Relaxed structures: In0.625Al0.3125Ga0.0625As0.75P0.25/In0.6875Al0.3125As0.625P0.375 on InP(001)

Each layer is strained to the substrate's lattice, and an alloy is one quasirandom cell.

A superlattice of the two layers (Al12As31GaIn35P17), relaxed in r2SCAN:
96
Lattice="8.3226 0 0 0 8.3226 0 0 0 35.1582" pbc="T T T"
Al 8.311 4.139 0.636
In 8.281 0.028 0.733
In 4.154 4.171 0.691
In 4.199 8.308 0.781
As 1.958 4.142 2.097
As 6.35 4.154 2.094
As 2.065 0.005 2.277
P 6.256 0.001 2.269
In 6.254 2.099 3.7
In 2.018 6.171 3.747
In 6.299 6.218 3.689
In 2.07 2.14 3.756
As 4.185 6.139 5.227
P 8.294 6.138 5.249
As 4.177 2.183 5.294
As 8.307 2.178 5.298
Al 4.188 4.189 6.698
Ga 8.293 4.225 6.652
In 4.188 8.299 6.726
In 8.3 8.26 6.652
As 2.062 4.274 7.993
As 6.261 4.174 8.085
As 2.046 8.219 8.204
As 6.285 0 8.293
In 2.012 2.142 9.527
Al 6.315 2.142 9.528
Al 2.007 6.189 9.536
Al 6.307 6.192 9.525
As 4.165 6.218 10.759
As 4.268 2.096 10.866
P 8.309 6.126 10.861
P 8.212 2.195 10.958
Al 8.29 4.185 12.277
In 8.264 8.298 12.286
In 4.18 4.195 12.385
In 4.224 8.281 12.36
As 1.947 4.19 13.734
As 6.37 4.2 13.796
As 2.061 8.299 13.808
P 6.268 8.288 13.859
In 2.053 2.107 15.292
In 6.272 2.06 15.292
In 2.019 6.221 15.385
In 6.305 6.265 15.39
As 4.157 2.099 16.821
As 0.007 2.09 16.875
P 0.001 6.237 16.922
As 4.163 6.228 16.892
In 4.134 0.031 18.414
In 0.019 4.188 18.417
In 0.036 8.3 18.379
In 4.145 4.135 18.45
P 2.063 0.005 19.879
As 6.271 0.105 19.933
P 2.07 4.163 19.915
As 6.258 4.066 19.995
In 2.019 2.067 21.365
Al 6.313 2.06 21.404
In 2.061 6.263 21.355
In 6.263 6.271 21.403
As 4.266 1.979 22.761
P 8.218 2.076 22.848
P 4.152 6.342 22.793
P 0.01 6.242 22.88
Al 8.288 4.169 24.11
Al 4.193 8.266 24.147
Al 8.292 8.31 24.11
In 4.199 4.207 24.163
As 2.07 8.311 25.4
As 1.966 4.165 25.498
As 6.257 8.199 25.527
As 6.364 4.273 25.627
In 2.065 2.048 26.986
In 6.258 2.05 27.005
In 2.021 6.268 27.038
Al 6.31 6.263 27.067
As 4.15 2.069 28.525
As 4.261 6.255 28.451
P 8.223 6.265 28.475
As 0.011 2.061 28.553
In 0.002 4.222 29.999
In 4.151 4.177 30.043
In -0.001 8.264 30.037
In 4.161 8.309 30.085
P 2.061 4.204 31.482
P 2.054 8.283 31.51
As 6.272 0.082 31.639
As 6.256 4.079 31.591
In 2.012 2.089 32.91
Al 6.311 2.098 33.027
In 2.055 6.237 33.013
In 6.259 6.225 33.078
As 4.234 2.056 34.329
P 8.245 2.165 34.423
P 0.012 6.161 34.542
P 4.141 6.264 34.452
